Relaxed structures: ZrC on Cd2SeTe(110)

The contact is strained to fit the semiconductor's face, in one or more orientations, and the learned potential PET-MAD chose the terminations. DFT then relaxed each cell, with the semiconductor's middle held.

A periodic cell with two interfaces (C44Cd31Se19Te15Zr48), relaxed in r2SCAN:
157
Lattice="0 6.3242 0 -13.5023 0 0 -4.1678 2.5968 38.9552" pbc="T T T"
Te -11.252 1.581 0
Te -6.751 1.581 0
Te -2.25 1.581 0
Cd -9.002 6.213 0
Cd -4.501 6.213 0
Cd 0 6.213 0
Cd -11.252 3.273 2.25
Cd -6.751 3.273 2.25
Cd -2.25 3.273 2.25
Se -13.502 4.744 2.25
Se -9.002 4.744 2.25
Se -4.501 4.744 2.25
Te -11.252 1.581 4.5
Te -6.751 1.581 4.5
Te -2.25 1.581 4.5
Cd -13.502 6.213 4.5
Cd -9.002 6.213 4.5
Cd -4.501 6.213 4.5
Cd -6.715 3.332 6.726
Cd -11.293 3.366 6.724
Se -13.626 4.686 6.677
Se -9.035 4.806 6.734
Se -4.511 4.852 6.806
Cd -2.409 3.193 6.869
Cd -9.086 6.588 8.725
Cd -13.605 6.247 8.793
Te -11.446 1.742 9.01
Te -6.899 1.973 9.136
Te -2.46 1.446 9.217
Cd -4.934 6.15 9.29
Cd -6.827 4.642 10.604
Se -13.459 4.848 11.074
Se -9.44 5.381 11.163
Cd -11.219 3.37 11.301
Cd -1.415 2.722 11.479
Se -4.423 2.768 12.608
Se -7.856 2.721 12.818
C -14.619 2.742 13.846
C -11.277 2.765 13.77
Zr -9.676 1.099 13.914
Zr -12.965 4.37 13.926
Zr -9.655 4.412 13.904
Zr -6.142 1.058 14.003
Zr -2.736 1.127 14.042
Zr -12.955 1.168 14.017
Zr -6.142 4.44 14.016
Zr -2.745 4.401 14.046
C -14.678 5.933 14.029
C -11.283 5.932 13.983
C -7.765 5.916 14.021
C -4.484 5.917 14.003
C -9.56 1.2 16.203
C -6.177 1.212 16.231
C -9.559 4.331 16.223
C -6.179 4.319 16.242
C -12.936 1.193 16.262
C -2.815 1.202 16.278
Zr -11.245 2.773 16.312
C -12.936 4.343 16.268
C -2.811 4.331 16.275
Zr -11.262 5.921 16.323
Zr -7.895 5.925 16.31
Zr -14.614 2.768 16.353
Zr -7.881 2.764 16.417
Zr -14.603 5.923 16.366
Zr -4.479 5.926 16.373
Zr -4.495 2.764 16.475
C -7.878 2.768 18.638
C -14.622 2.768 18.682
C -11.251 2.768 18.66
C -4.497 2.768 18.66
Zr -12.935 4.349 18.688
Zr -9.571 4.356 18.688
Zr -6.193 4.362 18.72
Zr -2.796 4.356 18.721
C -14.627 5.931 18.692
C -11.248 5.933 18.676
C -7.871 5.932 18.664
C -4.503 5.932 18.681
Zr -12.932 7.514 18.689
Zr -9.572 7.506 18.683
Zr -6.194 7.496 18.721
Zr -2.796 7.504 18.726
Zr -11.253 2.785 21.02
Zr -7.872 2.775 21.041
Zr -11.255 5.919 21.027
Zr -7.87 5.926 21.044
Zr -14.633 2.775 21.052
Zr -4.496 2.766 21.07
C -6.189 4.35 21.057
C -12.931 4.351 21.082
C -9.573 4.35 21.061
C -2.805 4.35 21.081
Zr -14.633 5.928 21.061
Zr -4.496 5.934 21.068
C -12.94 7.514 21.106
C -9.566 7.514 21.083
C -6.187 7.514 21.052
C -2.81 7.514 21.068
Zr -12.935 7.515 23.315
Zr -9.564 7.514 23.293
Zr -12.95 4.353 23.424
Zr -9.548 4.353 23.408
Zr -6.18 4.351 23.38
Zr -2.828 4.352 23.408
Zr -6.196 7.512 23.406
C -11.25 2.748 23.525
C -14.616 2.761 23.519
C -7.885 2.764 23.468
C -4.502 2.775 23.458
C -14.618 5.942 23.519
C -7.886 5.941 23.47
C -4.502 5.926 23.46
C -11.249 5.958 23.526
Zr -2.816 7.512 23.455
Zr -7.781 2.81 25.727
Zr -7.782 5.894 25.737
C -6.189 7.514 25.744
C -2.827 7.52 25.692
Zr -14.707 2.837 25.785
Zr -4.538 2.773 25.751
Zr -11.238 2.874 25.759
C -2.808 4.348 25.789
C -12.908 4.356 25.773
C -9.589 4.357 25.76
C -6.2 4.351 25.774
Zr -11.237 5.837 25.764
Zr -14.712 5.864 25.799
Zr -4.538 5.921 25.753
Se -12.968 7.524 27.135
Se -9.472 7.528 27.14
Se -3.107 7.448 27.643
Cd -11.063 7.272 29.434
Te -6.458 4.259 29.643
Te -15.345 4.28 29.697
Te -10.961 4.345 29.699
Cd -13.203 2.667 30.363
Cd -8.694 2.811 30.425
Cd -4.144 2.886 30.386
Cd -15.461 5.749 32.089
Cd -6.402 5.736 32.061
Cd -10.949 5.808 32.17
Se -4.186 7.301 32.204
Se -8.646 7.266 32.277
Se -13.233 7.241 32.353
Cd -13.169 2.486 34.455
Cd -8.669 2.486 34.455
Cd -4.168 2.486 34.455
Te -15.42 4.177 34.455
Te -10.919 4.177 34.455
Te -6.418 4.177 34.455
Cd -15.42 5.87 36.705
Cd -10.919 5.87 36.705
Cd -6.418 5.87 36.705
Se -13.169 7.34 36.705
Se -8.669 7.34 36.705
Se -4.168 7.34 36.705

A periodic cell with two interfaces (C25Cd21Se14Te10Zr31), relaxed in r2SCAN:
101
Lattice="4.5008 6.3242 0 -4.5008 6.3242 0 -0.0208 -4.9006 37.8969" pbc="T T T"
Cd 0 6.213 0
Te -2.25 7.905 0
Te 2.25 7.905 0
Cd 0 12.537 0
Cd -2.25 3.273 2.25
Cd 2.25 3.273 2.25
Se 0 4.744 2.25
Se 0 11.068 2.25
Cd 0 -0.111 4.5
Cd 0 6.213 4.5
Te -2.25 7.905 4.5
Te 2.25 7.905 4.5
Se -0.001 4.724 6.689
Se 0 11.007 6.679
Cd -2.244 3.247 6.776
Cd 2.243 3.248 6.776
Cd 0.002 6.391 8.694
Cd 0.007 -0.04 8.75
Te 2.37 8.089 9.247
Te -2.361 8.096 9.25
Se 0.006 4.809 10.996
Se 0.007 11.155 11.044
Cd 0.007 8.204 11.066
Zr -2.09 3.315 12.175
Zr 2.104 3.315 12.174
Zr -2.314 6.479 12.198
Zr 2.328 6.481 12.198
C -2.218 1.736 13.734
C 2.23 1.736 13.734
C -2.244 4.901 13.735
C 2.255 4.9 13.734
Zr 0.005 -1.446 13.959
Zr 0.006 1.733 14.012
Zr 0.007 4.925 13.965
Zr 0.006 8.066 13.972
C 0.007 0.141 15.548
C 0.006 3.329 15.544
C 0.006 6.487 15.55
C 0.007 9.641 15.54
Zr -2.242 3.318 15.588
Zr 2.255 3.317 15.589
Zr -2.242 6.481 15.586
Zr 2.254 6.484 15.586
Zr 0.006 -1.425 17.292
C -2.243 1.739 17.273
Zr 0.006 1.737 17.303
C 2.254 1.736 17.268
C -2.244 4.899 17.273
Zr 0.007 4.901 17.293
C 2.258 4.9 17.264
Zr 0.007 8.062 17.297
C 0.007 0.165 19.005
Zr -2.245 3.318 18.96
C 0.002 3.307 19.014
Zr 2.259 3.318 18.957
Zr -2.242 6.482 18.96
C 0.004 6.476 18.991
Zr 2.256 6.48 18.963
C 0.012 9.649 19.005
Zr 0.007 -1.421 20.654
Zr 0.01 1.74 20.701
C 2.261 1.757 20.741
C -2.243 4.91 20.742
Zr 0.012 4.894 20.66
C 2.254 4.891 20.712
Zr 0 8.06 20.673
C -2.249 1.717 20.762
Zr 2.288 3.33 22.271
Zr -2.225 6.423 22.321
Zr 2.221 6.51 22.294
Zr -2.252 3.333 22.368
C -0.007 6.416 22.418
C 0.001 9.71 22.387
C -0.004 0.157 22.621
C 0.013 3.306 22.568
Zr 0.062 -1.585 24.04
Zr 0.037 1.728 24.11
C -2.231 4.947 24.068
Zr -0.036 5.054 24.068
Se -2.484 1.612 24.624
Se 2.254 3.118 25.031
Cd -2.236 4.659 26.376
Se 0.049 -0.063 26.608
Se -0.041 6.113 26.78
Cd 2.273 4.957 27.047
Te -2.294 3.02 28.723
Cd -0.023 1.375 28.936
Te 2.27 2.985 29.027
Cd 0.002 7.615 28.977
Se 0 -0.152 31.143
Cd -2.277 4.624 31.056
Cd 2.242 4.739 31.199
Se -0.036 6.132 31.193
Cd -0.021 1.312 33.397
Te -2.271 3.004 33.397
Te 2.23 3.004 33.397
Cd -0.021 7.637 33.397
Se -0.021 -0.157 35.647
Cd -2.271 4.697 35.647
Cd 2.23 4.697 35.647
Se -0.021 6.167 35.647
